Relaxed structures: Ag3VSe4

One point defect at a time was put into Ag3VSe4: Ag vacancy; V-on-Ag antisite. The perfect cell has 32 atoms. Its lattice was held, and the atoms relaxed.

Ag3VSe4 (P-43m), relaxed in r2SCAN+D3(BJ)-ATM:
{"group": "P-43m", "cell": {"a": 6.102}, "sites": [["Ag", "3d", 0, 0, 0.5], ["Se", "4e", 0.2258, 0.2258, 0.7742], ["V", "1a", 0, 0, 0]]}

A neutral Ag vacancy in Ag3VSe4 (P-43m), 32-atom cell, relaxed in r2SCAN:
{"group": "I-42m", "cell": {"a": 12.323, "c": 12.323}, "sites": [["Ag", "2b", 0, 0, 0.5], ["Ag", "4c", 0, 0.5, 0], ["Ag", "16j", 0.0077, 0.2462, 0.2461], ["Se", "8i", 0.1013, 0.1013, 0.1274], ["Se", "8i", 0.1117, 0.1117, 0.6401], ["Se", "16j", 0.1099, 0.3874, 0.8601], ["V", "4d", 0, 0.5, 0.25], ["V", "4e", 0, 0, 0.2488]]}

A neutral Ag vacancy in Ag3VSe4 (P-43m), 32-atom cell, relaxed in PBEsol:
{"group": "I-42m", "cell": {"a": 12.078, "c": 12.078}, "sites": [["Ag", "2b", 0, 0, 0.5], ["Ag", "4c", 0, 0.5, 0], ["Ag", "16j", 0.007, 0.2462, 0.2453], ["Se", "8i", 0.1021, 0.1021, 0.1235], ["Se", "8i", 0.1141, 0.1141, 0.6377], ["Se", "16j", 0.1128, 0.3854, 0.8624], ["V", "4d", 0, 0.5, 0.25], ["V", "4e", 0, 0, 0.2494]]}

A neutral Ag vacancy in Ag3VSe4 (P-43m), 32-atom cell, relaxed in r2SCAN+D3(BJ)-ATM:
{"group": "I-42m", "cell": {"a": 12.203, "c": 12.203}, "sites": [["Ag", "2b", 0, 0, 0.5], ["Ag", "4c", 0, 0.5, 0], ["Ag", "16j", 0.0088, 0.2459, 0.2441], ["Se", "8i", 0.1017, 0.1017, 0.1222], ["Se", "8i", 0.1126, 0.1126, 0.6408], ["Se", "16j", 0.1117, 0.3864, 0.8612], ["V", "4d", 0, 0.5, 0.25], ["V", "4e", 0, 0, 0.2463]]}

A neutral V-on-Ag antisite in Ag3VSe4 (P-43m), 32-atom cell, spin-polarized, relaxed in r2SCAN:
{"group": "I-42m", "cell": {"a": 12.323, "c": 12.323}, "sites": [["Ag", "2b", 0, 0, 0.5], ["Ag", "4c", 0, 0.5, 0], ["Ag", "16j", 0.0044, 0.2499, 0.7581], ["Se", "8i", 0.1072, 0.1072, 0.1234], ["Se", "8i", 0.1124, 0.1124, 0.6396], ["Se", "16j", 0.1072, 0.3838, 0.3609], ["V", "2a", 0, 0, 0], ["V", "4d", 0, 0.5, 0.25], ["V", "4e", 0, 0, 0.2514]]}

A neutral V-on-Ag antisite in Ag3VSe4 (P-43m), 32-atom cell, spin-polarized, relaxed in PBEsol (doubtful):
{"group": "I-42m", "cell": {"a": 12.078, "c": 12.078}, "sites": [["Ag", "2b", 0, 0, 0.5], ["Ag", "4c", 0, 0.5, 0], ["Ag", "16j", 0.0006, 0.2488, 0.7586], ["Se", "8i", 0.1102, 0.1102, 0.1189], ["Se", "8i", 0.113, 0.113, 0.6401], ["Se", "16j", 0.1108, 0.3824, 0.3631], ["V", "2a", 0, 0, 0], ["V", "4d", 0, 0.5, 0.25], ["V", "4e", 0, 0, 0.2473]]}

A neutral V-on-Ag antisite in Ag3VSe4 (P-43m), 32-atom cell, spin-polarized, relaxed in r2SCAN+D3(BJ)-ATM:
{"group": "I-42m", "cell": {"a": 12.203, "c": 12.203}, "sites": [["Ag", "2b", 0, 0, 0.5], ["Ag", "4c", 0, 0.5, 0], ["Ag", "16j", 0.0045, 0.2497, 0.7592], ["Se", "8i", 0.1089, 0.1089, 0.1221], ["Se", "8i", 0.1138, 0.1138, 0.6381], ["Se", "16j", 0.108, 0.3819, 0.3622], ["V", "2a", 0, 0, 0], ["V", "4d", 0, 0.5, 0.25], ["V", "4e", 0, 0, 0.252]]}
